Relaxed point defects in SnV4O12 (C2)

Each is one defect in a periodic cell, named by the atoms that it adds and removes. Nearby atoms may have rearranged, and its site needn't be the most stable one. Unless it was free, the lattice is the bulk crystal's, which may come from another functional.

Si in place of one V atom (O48SiSn4V15, charge -1), loosely relaxed in r2SCAN:
68
Lattice="-10.2141 0 -0.0885 -2.0557 8.9005 5.4945 2.0557 8.9005 -5.4945" pbc="T T T"
O -1.943 8.259 -4.464
O -5.055 8.299 -3.917
O -7.732 8.907 -3.585
O -7.441 5.952 -3.201
O -2.304 10.591 -3.01
V -6.232 9.044 -2.775
V -1.925 9.04 -2.827
V -7.109 13.356 -2.766
V -1.116 4.582 -2.716
O -5.875 10.605 -2.635
O -0.821 6.154 -2.535
O -5.544 4.444 -2.08
O -0.439 8.977 -2
O -5.592 13.426 -1.966
O -8.208 3.748 -1.728
O -3.115 8.307 -1.684
O -8.207 12.585 -1.598
O -1.074 3.766 -1.092
O -6.187 8.258 -1.149
O -1.18 12.79 -1.127
O -8.723 1.326 -0.361
O -3.657 2.957 -0.355
O -3.581 5.827 -0.383
O -8.773 7.41 -0.4
O -8.624 10.246 -0.411
O -3.674 11.832 -0.284
O -8.812 16.26 -0.345
V -8.157 2.926 -0.185
V -3.011 7.422 -0.176
Si -8.096 11.747 -0.17
O -3.689 14.666 -0.249
Sn -5.098 4.418 -0.123
Sn -10.125 8.967 -0.122
V -3.081 16.238 -0.129
Sn -10.221 17.728 -0.066
V -7.149 7.417 0.039
Sn -5.206 13.2 0.013
V -2.034 2.938 0.098
V -2.04 11.914 0.107
V -7.181 16.26 0.094
O -6.519 2.964 0.238
O -6.568 5.833 0.194
O -1.384 7.492 0.238
O -1.485 1.347 0.316
O -1.417 10.35 0.291
O -6.556 11.787 0.307
O -1.445 16.263 0.301
O -6.608 14.703 0.376
O -9.094 3.743 1.024
O -3.962 8.247 1.026
O -9.044 12.482 0.963
O -1.974 3.814 1.612
O -7.074 8.23 1.587
O -1.968 12.783 1.629
O -4.649 4.5 1.855
O -9.747 8.902 1.882
O -4.658 13.328 1.979
O -9.649 5.978 2.545
V -9.084 13.318 2.538
O -4.423 10.484 2.582
V -3.178 4.6 2.712
V -4.002 8.942 2.702
V -8.273 8.953 2.737
O -2.812 6.16 2.843
O -7.9 10.492 2.989
O -2.517 8.901 3.549
O -5.184 8.138 3.806
O -8.284 8.125 4.351

Si in place of one V atom (O48SiSn4V15, charge +1), loosely relaxed in r2SCAN:
68
Lattice="-10.2141 0 -0.0885 -2.0557 8.9005 5.4945 2.0557 8.9005 -5.4945" pbc="T T T"
O -1.787 8.257 -4.394
O -5.047 8.549 -3.813
O -7.686 9.053 -3.664
O -7.37 6.255 -3.182
O -2.139 10.558 -2.942
V -6.285 9.269 -2.808
Si -6.493 12.584 -2.785
V -1.111 4.594 -2.735
V -1.752 9.011 -2.742
O -6.056 10.995 -2.635
O -0.782 6.156 -2.536
O -5.601 4.532 -2.187
O -5.489 13.545 -2.012
O -8.767 11.611 -1.92
O -7.965 12.866 -1.949
O -8.288 4.049 -1.773
O -0.303 8.96 -1.826
O -3.003 8.29 -1.656
O -6.346 8.516 -1.241
O -1.232 12.701 -1.156
O -1.06 3.75 -1.12
O -3.692 2.927 -0.513
O -3.554 5.773 -0.5
O -8.84 1.563 -0.44
O -8.644 16.468 -0.355
V -8.196 3.125 -0.304
O -8.752 7.372 -0.271
O -3.713 11.839 -0.283
O -3.554 14.722 -0.276
Sn -5.073 4.422 -0.236
V -3.028 7.354 -0.182
V -8.218 11.76 -0.181
V -2.95 16.294 -0.121
V -2.085 2.911 0.011
O -6.557 2.992 0.019
V -7.115 7.508 0.049
Sn -5.101 13.375 -0.034
O -6.437 5.971 0.074
Sn -10.233 8.82 0.09
O -8.667 10.15 0.124
V -2.073 11.861 0.109
O -1.509 1.321 0.241
O -6.561 11.928 0.16
O -1.295 16.291 0.248
V -7.044 16.461 0.167
O -1.429 7.362 0.369
O -1.448 10.294 0.388
O -6.497 14.886 0.385
O -9.157 12.809 0.842
O -4.065 8.151 0.961
O -8.854 3.954 1.135
O -2.082 3.779 1.516
O -7.021 8.271 1.616
O -1.982 12.797 1.59
O -4.747 4.383 1.758
O -4.662 13.372 1.944
O -9.746 8.654 2.073
O -4.41 10.462 2.447
V -9.146 13.589 2.494
V -3.999 8.924 2.614
V -3.293 4.491 2.658
O -2.946 6.054 2.79
V -8.227 9.015 2.766
O -8.04 10.603 2.862
O -2.467 8.895 3.395
O -5.123 8.22 3.835
O -8.141 8.335 4.457
Sn -2.037 8.915 5.355

Si in place of one V atom (O48SiSn4V15, charge +3), loosely relaxed in r2SCAN:
68
Lattice="-10.2141 0 -0.0885 -2.0557 8.9005 5.4945 2.0557 8.9005 -5.4945" pbc="T T T"
O -1.931 8.186 -4.523
O -4.93 8.48 -3.922
O -7.566 8.98 -3.598
O -2.428 10.52 -3.147
O -7.343 6.269 -2.909
V -1.939 9.019 -2.9
V -7.125 4.68 -2.777
V -6.132 9.038 -2.771
V -1.156 4.629 -2.684
O -0.79 6.179 -2.496
O -5.846 10.703 -2.409
V -6.763 12.269 -2.4
O -0.421 9.105 -2.06
O -5.637 4.398 -2.007
O -5.644 13.436 -2.028
O -8.671 11.224 -1.887
O -8.564 12.589 -1.86
O -3.085 8.293 -1.713
O -8.333 3.976 -1.583
O -6.155 8.216 -1.203
O -1.114 3.821 -1.059
O -1.206 12.733 -1.102
O -8.801 7.513 -0.453
O -8.741 1.461 -0.381
O -3.689 2.914 -0.378
O -3.675 5.838 -0.4
O -8.665 10.527 -0.371
O -3.523 14.709 -0.425
O -8.619 16.474 -0.394
O -3.723 11.889 -0.28
V -3.06 7.407 -0.199
V -2.965 16.302 -0.196
V -8.211 3.037 -0.131
Sn -5.083 4.376 -0.063
V -7.179 7.323 -0.072
Sn -0.095 8.903 -0.114
O -6.648 12.123 -0.108
Sn -5.055 13.431 0.014
V -6.994 16.591 -0.028
V -2.068 2.964 0.116
O -6.717 5.731 0.117
V -2.08 11.915 0.143
O -6.367 15.052 0.095
O -6.581 2.94 0.216
O -1.425 7.424 0.273
O -1.338 16.339 0.291
O -1.415 1.409 0.381
O -1.433 10.343 0.373
Si -7.933 11.623 0.722
O -4.002 8.266 0.974
O -9.014 12.75 1.12
O -9.071 3.584 1.399
O -2.105 3.876 1.598
O -7.096 8.032 1.572
O -2.026 12.827 1.639
O -9.602 8.941 1.771
O -4.77 4.513 1.909
O -7.587 10.698 2.048
O -4.727 13.459 1.979
V -8.114 9.09 2.496
O -4.356 10.557 2.462
V -3.928 9.021 2.628
V -3.279 4.619 2.755
O -2.922 6.176 2.909
O -2.426 8.988 3.462
O -5.102 8.294 3.8
O -8.216 8.648 4.189
Sn -2.046 8.914 5.428

Si in place of one V atom (O48SiSn4V15, atomic moments summing to 0.8 μB), loosely relaxed in r2SCAN:
68
Lattice="-10.2141 0 -0.0885 -2.0557 8.9005 5.4945 2.0557 8.9005 -5.4945" pbc="T T T"
Sn 2.043 8.865 -5.462
O -1.945 8.197 -4.469
O -5.024 8.242 -3.938
O -7.695 8.909 -3.589
O -7.353 6.11 -2.973
O -2.312 10.552 -3.032
V -7.07 4.537 -2.838
V -6.188 8.993 -2.784
V -1.949 8.999 -2.844
Si -6.965 13.425 -2.754
V -1.127 4.493 -2.737
O -0.751 6.043 -2.557
O -5.798 10.541 -2.634
O -5.51 13.321 -2.051
O -5.589 4.375 -2.013
O -0.458 8.923 -2.014
O -8.139 12.729 -1.814
O -3.133 8.272 -1.69
O -8.266 3.894 -1.616
O -1.12 3.706 -1.094
O -6.168 8.247 -1.132
O -1.109 12.622 -1.101
O -3.64 5.789 -0.407
O -8.763 7.414 -0.441
O -8.8 10.315 -0.416
O -8.775 16.35 -0.398
O -8.849 1.502 -0.294
O -3.712 2.919 -0.325
O -3.69 11.809 -0.335
O -3.605 14.668 -0.345
V -3.049 7.365 -0.191
V -8.19 11.888 -0.25
V -3.04 16.254 -0.156
V -8.233 3.06 -0.075
Sn -5.119 13.278 -0.076
Sn -5.12 4.389 -0.041
V -7.143 7.4 0.031
Sn -0.006 8.835 -0.048
V -7.14 16.296 0.027
V -2.082 2.902 0.113
V -2.063 11.797 0.101
O -6.581 5.812 0.229
O -1.412 7.339 0.211
O -6.578 11.831 0.224
O -1.547 1.311 0.35
O -6.594 2.972 0.292
O -1.51 10.206 0.302
O -6.574 14.708 0.251
O -1.415 16.273 0.298
O -9.104 12.743 0.967
O -3.95 8.18 1.052
O -9.097 3.91 1.224
O -7.091 8.261 1.549
O -2.002 3.802 1.608
O -1.981 12.663 1.622
O -9.803 8.77 1.842
O -4.65 4.507 1.923
O -4.659 13.324 1.903
O -4.382 10.511 2.493
V -8.322 8.943 2.684
V -3.968 8.973 2.685
V -3.167 4.536 2.77
O -9.103 6.155 2.756
O -8.036 10.517 2.786
O -2.758 6.075 2.975
O -2.493 8.95 3.55
O -5.153 8.212 3.813
O -8.244 8.299 4.382

Si in place of one V atom (O48SiSn4V15, charge +2, atomic moments summing to 0.8 μB), loosely relaxed in r2SCAN:
68
Lattice="-10.2141 0 -0.0885 -2.0557 8.9005 5.4945 2.0557 8.9005 -5.4945" pbc="T T T"
O -1.874 8.213 -4.467
O -5.027 8.547 -3.862
O -7.685 8.931 -3.623
O -7.415 6.152 -3.25
O -2.32 10.561 -3.071
V -1.866 9.041 -2.843
V -6.282 9.113 -2.764
V -1.112 4.599 -2.634
O -6.088 10.802 -2.471
V -6.732 12.506 -2.533
O -0.777 6.153 -2.424
O -5.597 4.493 -2.149
O -0.377 9.061 -1.993
O -8.587 12.138 -1.982
O -8.321 13.446 -2.03
O -5.511 13.449 -1.914
O -8.315 3.969 -1.677
O -3.052 8.309 -1.693
O -6.27 8.259 -1.23
O -1.284 12.779 -1.141
O -1.029 3.753 -1.023
O -3.662 2.921 -0.48
O -3.564 5.828 -0.422
O -8.818 7.374 -0.356
O -8.598 16.487 -0.404
O -8.824 1.515 -0.338
O -3.581 14.665 -0.262
V -8.17 3.064 -0.22
Sn -5.038 4.408 -0.217
V -3.002 7.425 -0.187
O -8.579 10.209 -0.212
O -3.735 11.847 -0.182
Sn -10.174 8.982 -0.119
V -2.978 16.246 -0.144
O -6.527 2.924 0.042
O -6.642 5.759 0.036
V -7.189 7.336 -0.014
O -6.704 12.081 -0.012
V -2.067 2.902 0.084
Sn -5.127 13.345 0.15
V -6.995 16.581 0.074
V -2.076 11.934 0.153
O -1.489 1.315 0.318
O -1.387 7.534 0.311
O -6.388 15.035 0.255
O -1.331 16.263 0.266
O -1.394 10.389 0.381
Si -7.973 11.382 0.709
O -4.025 8.237 0.962
O -9.085 12.509 1.092
O -8.885 3.863 1.271
O -2.121 3.766 1.592
O -7.089 7.971 1.655
O -1.999 12.84 1.656
O -4.799 4.451 1.78
O -9.611 8.83 1.964
O -4.712 13.396 2.097
O -7.585 10.639 2.178
O -4.418 10.469 2.519
V -3.969 8.936 2.641
V -8.1 9.035 2.61
V -9.174 13.51 2.566
V -3.34 4.557 2.676
O -2.951 6.112 2.773
O -2.447 8.913 3.443
O -5.121 8.164 3.803
O -8.155 8.605 4.327
Sn -2.062 8.87 5.404

Ni in place of one Sn atom (NiO48Sn3V16, charge -2, atomic moments summing to 2 μB), loosely relaxed in r2SCAN:
68
Lattice="-10.2141 0 -0.0885 -2.0557 8.9005 5.4945 2.0557 8.9005 -5.4945" pbc="T T T"
O -1.915 8.28 -4.422
O -5.046 8.309 -3.906
O -7.743 8.851 -3.662
O -7.458 6.034 -2.971
O -2.341 10.55 -2.904
V -7.041 4.49 -2.841
V -6.325 9.036 -2.829
V -1.948 8.994 -2.787
V -1.13 4.523 -2.724
O -6.06 10.631 -2.658
O -0.731 6.07 -2.559
O -5.539 4.436 -2.02
O -0.448 8.914 -1.962
O -5.532 13.387 -2.025
O -8.215 3.703 -1.75
O -3.115 8.205 -1.653
O -8.228 12.694 -1.713
O -6.282 8.23 -1.159
O -1.107 3.813 -1.076
O -1.117 12.657 -1.077
O -8.808 7.355 -0.37
O -8.719 10.239 -0.389
O -8.789 1.355 -0.334
O -3.691 2.866 -0.333
O -3.641 5.771 -0.312
O -3.703 11.868 -0.322
O -3.589 14.724 -0.325
O -8.795 16.354 -0.347
V -8.178 2.88 -0.179
V -8.14 11.828 -0.199
V -3.048 7.354 -0.121
V -3.002 16.339 -0.15
Sn -5.107 4.319 -0.045
V -7.165 7.354 0.033
Sn 0 8.833 0
Sn -5.107 13.387 -0.043
Ni 0.001 17.754 0
V -2.037 2.876 0.088
V -2.076 11.825 0.111
V -7.208 16.343 0.064
O -1.428 1.351 0.243
O -6.524 2.866 0.241
O -6.574 5.771 0.225
O -6.514 11.871 0.235
O -6.622 14.727 0.242
O -1.405 7.353 0.282
O -1.5 10.234 0.303
O -1.415 16.351 0.262
O -9.106 3.813 0.988
O -9.098 12.662 0.987
O -3.932 8.229 1.071
O -7.099 8.205 1.565
O -1.986 12.691 1.624
O -2 3.696 1.66
O -4.674 4.431 1.93
O -9.766 8.912 1.874
O -4.682 13.382 1.938
O -9.483 6.071 2.466
V -9.083 4.525 2.636
O -4.154 10.627 2.573
V -8.266 8.997 2.698
V -3.887 9.033 2.742
V -3.173 4.485 2.751
O -7.873 10.554 2.81
O -2.754 6.029 2.879
O -2.468 8.847 3.574
O -5.165 8.304 3.819
O -8.299 8.285 4.334

Ni in place of one Sn atom (NiO48Sn3V16, atomic moments summing to 1.8 μB), loosely relaxed in r2SCAN:
68
Lattice="-10.2141 0 -0.0885 -2.0557 8.9005 5.4945 2.0557 8.9005 -5.4945" pbc="T T T"
O -1.838 8.338 -4.471
O -5.101 8.279 -3.876
O -7.806 8.857 -3.651
O -7.505 6.032 -2.899
O -2.37 10.54 -2.881
V -7.09 4.481 -2.815
V -6.342 8.97 -2.784
V -1.932 8.998 -2.788
V -1.117 4.559 -2.726
O -6.104 10.57 -2.65
O -0.722 6.104 -2.55
O -5.589 4.399 -2.002
O -0.441 8.937 -1.959
O -5.539 13.413 -2.017
O -8.254 3.636 -1.719
O -3.102 8.167 -1.685
O -8.221 12.723 -1.71
O -1.125 3.784 -1.087
O -6.273 8.222 -1.14
O -1.098 12.707 -1.088
O -8.809 7.364 -0.357
O -8.713 10.267 -0.378
O -8.843 1.226 -0.293
O -3.672 2.853 -0.328
O -3.645 5.756 -0.322
O -3.683 11.922 -0.336
O -3.556 14.804 -0.289
O -8.876 16.36 -0.321
V -8.223 2.813 -0.17
V -8.149 11.86 -0.185
V -2.934 16.383 -0.152
V -3.04 7.332 -0.15
Sn -10.215 8.86 -0.083
Sn -5.118 4.299 -0.04
Sn -5.099 13.407 -0.044
Ni 0.001 17.757 -0.001
V -2.023 2.843 0.079
V -7.178 7.328 0.063
V -2.055 11.864 0.098
V -7.247 16.361 0.058
O -1.406 1.277 0.205
O -6.579 2.841 0.238
O -6.592 5.745 0.241
O -6.521 11.915 0.244
O -6.623 14.78 0.212
O -1.276 16.394 0.224
O -1.409 7.362 0.27
O -1.499 10.267 0.294
O -9.098 3.765 0.992
O -9.113 12.7 1
O -3.938 8.233 1.053
O -1.977 3.668 1.632
O -7.109 8.167 1.593
O -1.984 12.726 1.62
O -4.647 4.404 1.922
O -9.773 8.933 1.878
O -4.665 13.412 1.927
O -9.483 6.091 2.448
V -9.087 4.549 2.638
O -4.115 10.574 2.559
V -3.141 4.498 2.729
V -8.276 9 2.7
V -3.865 8.978 2.698
O -2.734 6.051 2.814
O -7.842 10.543 2.789
O -2.399 8.869 3.557
O -5.121 8.282 3.788
O -8.351 8.336 4.375

Ni in place of one Sn atom (NiO48Sn3V16, charge +2), loosely relaxed in r2SCAN:
68
Lattice="-10.2141 0 -0.0885 -2.0557 8.9005 5.4945 2.0557 8.9005 -5.4945" pbc="T T T"
O -1.708 8.484 -4.482
O -5.144 8.049 -4.021
O -7.758 8.307 -3.72
O -0.781 6.315 -3.438
O -6.02 10.577 -3.431
V -6.303 8.867 -3.092
O -1.693 10.918 -3.126
V -1.683 9.264 -2.898
V -7.456 13.619 -2.534
V -7.526 3.765 -2.256
O -9.05 4.447 -2.346
O -0.283 8.871 -2.047
O -5.95 13.026 -1.908
O -3.006 8.845 -1.755
O -6.473 4.908 -1.599
O -0.98 12.656 -1.538
O -1.231 4.331 -1.327
O -6.28 8.558 -1.309
O -3.993 3.734 -1.212
V -2.423 3.098 -1.087
O -8.364 12.877 -1.119
O -7.893 2.794 -0.659
O -3.914 6.511 -0.718
O -3.649 11.824 -0.695
O -3.778 14.657 -0.419
V -1.981 11.877 -0.341
O -9.551 1.016 -0.241
O -8.679 7.522 -0.225
V -3.125 7.911 -0.248
O -8.761 10.311 -0.195
O -8.896 15.812 -0.172
V -7.24 16.031 -0.215
Ni -10.214 17.121 -0.087
Sn -5.108 4.985 -0.043
Sn 0.001 8.892 0
Sn -5.107 13.102 -0.045
O -1.528 7.516 0.137
O -1.465 10.298 0.105
O -1.311 15.806 0.079
V -2.967 16.025 0.12
O -0.681 1.006 0.166
V -7.081 7.913 0.161
V -8.236 11.887 0.252
O -6.431 14.662 0.327
O -2.321 2.796 0.568
O -6.295 6.512 0.637
O -6.568 11.827 0.603
V -7.794 3.095 0.996
O -1.85 12.863 1.033
O -6.225 3.735 1.124
O -8.986 4.328 1.236
O -3.926 8.559 1.221
O -3.745 4.901 1.514
O -9.232 12.667 1.452
O -7.203 8.853 1.663
O -4.264 13.023 1.817
O -9.927 8.874 1.958
V -2.687 3.761 2.169
O -1.165 4.447 2.256
V -2.758 13.615 2.444
V -8.525 9.271 2.807
V -3.907 8.87 3.003
O -8.518 10.924 3.033
O -9.428 6.32 3.345
O -4.195 10.578 3.343
O -2.451 8.317 3.634
O -5.065 8.044 3.928
O -8.498 8.49 4.39

Ni in place of one Sn atom (NiO48Sn3V16, charge -4, atomic moments summing to 3.9 μB), loosely relaxed in r2SCAN:
68
Lattice="-10.2141 0 -0.0885 -2.0557 8.9005 5.4945 2.0557 8.9005 -5.4945" pbc="T T T"
O -1.923 8.22 -4.407
O -5.043 8.332 -3.919
O -7.741 8.882 -3.641
O -7.461 6.048 -3.013
O -2.386 10.536 -2.961
V -6.31 9.037 -2.819
V -1.973 8.988 -2.783
V -1.1 4.545 -2.737
V -1.109 13.392 -2.737
O -6.035 10.626 -2.601
O -0.687 6.085 -2.503
O -5.544 4.451 -2.019
O -0.46 8.948 -1.982
O -5.543 13.457 -2.032
O -8.225 3.727 -1.726
O -8.277 12.749 -1.719
O -3.162 8.226 -1.644
O -6.266 8.198 -1.183
O -1.101 3.763 -1.103
O -1.118 12.613 -1.127
O -8.814 7.344 -0.379
O -8.698 10.212 -0.432
O -3.58 14.718 -0.355
O -8.795 16.336 -0.353
O -8.767 1.353 -0.343
O -3.701 2.867 -0.34
O -3.625 5.754 -0.326
O -3.717 11.853 -0.342
V -8.172 2.888 -0.174
V -8.131 11.817 -0.21
V -3.003 16.325 -0.152
V -3.041 7.349 -0.12
Sn -5.108 4.334 -0.046
V -7.171 7.351 0.031
Sn -0.001 8.85 0.002
Sn -5.107 13.354 -0.041
Ni 0 17.753 -0.001
V -2.044 2.882 0.081
V -2.084 11.815 0.123
V -7.206 16.327 0.065
O -6.515 2.867 0.246
O -6.589 5.755 0.24
O -1.454 1.345 0.253
O -1.399 7.34 0.29
O -1.518 10.209 0.35
O -6.5 11.854 0.257
O -6.632 14.719 0.272
O -1.414 16.332 0.266
O -9.109 3.769 1.015
O -9.1 12.615 1.036
O -3.947 8.198 1.092
O -1.991 3.717 1.635
O -7.049 8.228 1.555
O -1.935 12.75 1.63
O -4.672 4.44 1.928
O -9.755 8.941 1.898
O -4.67 13.454 1.949
O -9.524 6.087 2.415
O -4.179 10.624 2.513
V -9.111 4.546 2.65
V -9.107 13.399 2.645
V -8.24 8.989 2.694
V -3.903 9.035 2.73
O -2.755 6.042 2.916
O -7.832 10.539 2.866
O -2.472 8.881 3.551
O -5.168 8.328 3.83
O -8.288 8.226 4.321

Ni in place of one Sn atom (NiO48Sn3V16, charge -3, atomic moments summing to 2.9 μB), relaxed in r2SCAN:
68
Lattice="-10.2141 0 -0.0885 -2.0557 8.9005 5.4945 2.0557 8.9005 -5.4945" pbc="T T T"
O -1.916 8.261 -4.422
O -5.048 8.311 -3.909
O -7.748 8.856 -3.642
O -7.475 6.034 -2.982
O -2.359 10.554 -2.915
V -6.32 9.036 -2.823
V -1.963 8.997 -2.782
V -1.123 4.534 -2.724
V -1.121 13.387 -2.737
O -6.053 10.631 -2.644
O -0.721 6.082 -2.546
O -5.533 4.448 -2.022
O -0.451 8.926 -1.981
O -5.538 13.409 -2.025
O -8.214 3.699 -1.747
O -8.225 12.712 -1.726
O -3.144 8.211 -1.649
O -6.267 8.22 -1.166
O -1.111 3.816 -1.077
O -1.113 12.637 -1.098
O -8.807 7.348 -0.376
O -8.684 10.223 -0.41
O -8.775 1.358 -0.326
O -3.698 2.87 -0.336
O -3.636 5.766 -0.314
O -3.714 11.867 -0.344
O -3.603 14.719 -0.342
O -8.786 16.329 -0.348
V -8.17 2.887 -0.18
V -8.128 11.824 -0.206
V -3.013 16.329 -0.152
V -3.045 7.355 -0.119
Sn -10.213 8.848 -0.088
Sn -5.108 4.334 -0.046
V -7.168 7.356 0.031
Sn -5.108 13.366 -0.043
Ni 0 17.744 0
V -2.046 2.883 0.088
V -2.086 11.822 0.118
V -7.199 16.332 0.066
O -1.445 1.352 0.236
O -6.516 2.87 0.243
O -6.579 5.766 0.228
O -1.405 7.346 0.286
O -1.53 10.222 0.325
O -6.5 11.87 0.259
O -6.61 14.722 0.257
O -1.425 16.326 0.261
O -9.102 3.818 0.989
O -9.102 12.639 1.009
O -3.945 8.22 1.079
O -7.069 8.211 1.561
O -1.989 12.71 1.636
O -2.001 3.691 1.657
O -4.68 4.439 1.931
O -9.763 8.923 1.895
O -4.675 13.404 1.939
O -9.493 6.083 2.454
V -9.09 4.535 2.636
O -4.161 10.628 2.558
V -9.093 13.392 2.645
V -8.25 8.999 2.694
V -3.894 9.034 2.736
O -7.855 10.557 2.821
O -2.739 6.029 2.887
O -2.466 8.854 3.554
O -5.165 8.308 3.822
O -8.297 8.268 4.336

Ni in place of one Sn atom (NiO48Sn3V16, charge -1, atomic moments summing to 1 μB), loosely relaxed in r2SCAN:
68
Lattice="-10.2141 0 -0.0885 -2.0557 8.9005 5.4945 2.0557 8.9005 -5.4945" pbc="T T T"
O -1.897 8.293 -4.43
O -5.061 8.307 -3.899
O -7.792 8.789 -3.789
O -7.462 6.029 -2.951
V -6.371 9.007 -2.878
O -2.349 10.549 -2.895
V -7.049 4.483 -2.833
V -1.949 8.997 -2.779
V -1.127 4.539 -2.721
O -6.091 10.59 -2.727
O -0.732 6.086 -2.557
O -5.546 4.421 -2.015
O -0.447 8.923 -1.961
O -5.538 13.39 -2.023
O -8.223 3.681 -1.739
O -8.225 12.705 -1.718
O -3.113 8.21 -1.636
O -6.322 8.255 -1.212
O -1.114 3.807 -1.071
O -1.114 12.668 -1.079
O -8.815 7.356 -0.374
O -8.715 10.247 -0.397
O -8.833 16.358 -0.351
O -8.806 1.315 -0.321
O -3.675 2.869 -0.332
O -3.645 5.789 -0.296
O -3.698 11.885 -0.319
O -3.586 14.753 -0.311
V -8.189 2.862 -0.175
V -8.145 11.84 -0.201
V -3.039 7.363 -0.105
V -2.984 16.351 -0.138
Sn -5.107 4.323 -0.045
V -7.174 7.364 0.017
Sn 0 8.848 0
Sn -5.107 13.394 -0.044
Ni 0 17.765 0.001
V -2.025 2.859 0.085
V -2.07 11.837 0.112
V -7.228 16.354 0.052
O -1.411 1.311 0.232
O -6.539 2.869 0.241
O -6.569 5.789 0.209
O -6.518 11.887 0.231
O -6.626 14.756 0.227
O -1.398 7.354 0.286
O -1.503 10.243 0.31
O -1.378 16.355 0.266
O -9.1 3.807 0.983
O -9.101 12.672 0.989
O -3.892 8.253 1.123
O -7.102 8.21 1.548
O -1.991 3.677 1.649
O -1.989 12.701 1.629
O -4.667 4.417 1.925
O -9.767 8.922 1.874
O -4.675 13.385 1.936
O -9.48 6.087 2.465
V -9.086 4.541 2.633
O -4.122 10.586 2.641
V -3.164 4.48 2.744
V -8.265 8.999 2.69
V -3.841 9.003 2.79
O -7.865 10.552 2.802
O -2.749 6.027 2.859
O -2.421 8.786 3.702
O -5.151 8.302 3.812
O -8.318 8.298 4.341

Ni in place of one Sn atom (NiO48Sn3V16, charge +1, atomic moments summing to 1 μB), loosely relaxed in r2SCAN:
68
Lattice="-10.2141 0 -0.0885 -2.0557 8.9005 5.4945 2.0557 8.9005 -5.4945" pbc="T T T"
O -1.633 8.303 -4.348
O -5.112 8.121 -3.729
O -7.545 9.16 -2.963
O -7.328 6.36 -2.786
V -1.11 4.64 -2.708
V -7.007 4.654 -2.685
V -6.509 7.988 -2.652
O -2.26 10.457 -2.738
V -0.997 13.385 -2.662
V -1.797 8.925 -2.644
O -0.618 6.127 -2.366
O -5.612 13.298 -2.054
O -5.557 4.483 -1.884
O -0.325 8.916 -1.772
O -8.193 3.835 -1.7
O -8.255 12.734 -1.627
O -2.972 8.107 -1.527
O -1.211 3.717 -1.16
O -0.929 12.698 -0.968
O -8.795 16.145 -0.998
O -6.053 8.07 -0.936
O -8.758 1.237 -0.556
O -3.71 15.018 -0.598
O -1.395 16.554 -0.48
O -3.581 12.048 -0.38
V -3.077 16.588 -0.356
V -8.197 2.794 -0.22
O -3.681 2.807 -0.196
O -3.613 5.735 -0.165
O -8.682 7.449 -0.218
O -8.707 10.383 -0.128
V -8.133 11.967 -0.066
Sn -5.019 13.49 -0.125
V -2.994 7.317 0.037
V -2 2.854 0.15
Sn -10.174 8.89 0.111
O -6.589 14.924 0.122
V -7.292 16.437 0.053
O -6.563 2.804 0.215
Sn -5.066 4.274 0.154
V -1.982 11.904 0.161
V -7.087 7.294 0.285
O -6.493 12.047 0.264
O -9.279 16.567 0.316
O -1.328 1.34 0.351
O -6.604 5.663 0.419
O -1.455 10.307 0.442
O -1.363 7.406 0.5
O -9.128 3.534 1.039
O -3.974 8.168 1.202
O -9.006 12.927 1.182
O -1.909 3.716 1.685
O -1.959 12.816 1.655
O -7.011 8.172 1.766
O -4.597 13.67 1.833
O -4.692 10.689 1.96
O -4.605 4.341 2.102
O -9.607 8.93 2.062
O -9.506 6.002 2.338
V -9.16 4.463 2.613
V -4.231 9.303 2.602
O -7.753 10.675 2.818
O -2.663 6.036 2.873
V -8.116 9.116 2.863
O -2.745 9.709 3.385
O -5.532 8.774 3.793
O -8.335 8.533 4.591
Ni -2.122 8.972 4.924

Rh in place of one Sn atom (O48RhSn3V16, charge -1), relaxed in r2SCAN:
68
Lattice="-10.2141 0 -0.0885 -2.0557 8.9005 5.4945 2.0557 8.9005 -5.4945" pbc="T T T"
O -1.879 8.325 -4.459
O -5.011 8.29 -3.871
O -7.73 8.777 -3.652
O -7.494 6.002 -2.929
O -2.361 10.547 -2.88
V -6.297 9.027 -2.808
V -1.946 8.996 -2.793
V -1.14 4.549 -2.724
O -6.043 10.623 -2.71
V -1.107 13.365 -2.749
O -0.739 6.096 -2.569
O -5.548 4.418 -2.015
O -0.451 8.925 -1.964
O -5.527 13.404 -2.023
O -8.215 3.642 -1.738
O -3.105 8.178 -1.671
O -8.218 12.704 -1.725
O -1.142 3.838 -1.064
O -6.271 8.274 -1.142
O -1.115 12.675 -1.066
O -8.804 7.372 -0.378
O -8.719 10.249 -0.399
O -8.786 1.31 -0.297
O -3.695 2.86 -0.336
O -3.64 5.778 -0.296
O -3.697 11.883 -0.32
O -3.599 14.756 -0.307
O -8.828 16.339 -0.326
V -8.169 2.867 -0.159
V -8.146 11.839 -0.207
V -3.005 16.354 -0.177
V -3.047 7.361 -0.126
Sn -5.108 4.334 -0.043
V -7.166 7.362 0.035
Sn 0 8.847 0.001
Sn -5.108 13.381 -0.044
Rh 0.001 17.741 0
V -2.048 2.864 0.072
V -2.069 11.837 0.12
V -7.204 16.355 0.087
O -1.43 1.308 0.213
O -6.52 2.862 0.25
O -6.576 5.78 0.209
O -6.519 11.882 0.232
O -6.618 14.754 0.22
O -1.381 16.333 0.233
O -1.41 7.369 0.288
O -1.498 10.246 0.312
O -9.075 3.838 0.976
O -3.939 8.276 1.05
O -9.1 12.674 0.98
O -7.106 8.182 1.579
O -1.998 12.698 1.639
O -2.003 3.64 1.651
O -4.667 4.417 1.929
O -9.762 8.924 1.877
O -4.689 13.399 1.935
O -9.477 6.097 2.477
V -9.075 4.551 2.636
O -4.174 10.624 2.621
V -8.265 8.997 2.703
V -3.914 9.029 2.717
V -9.108 13.365 2.662
O -2.718 6.002 2.838
O -7.852 10.549 2.789
O -2.48 8.786 3.561
O -5.198 8.288 3.78
O -8.328 8.323 4.369
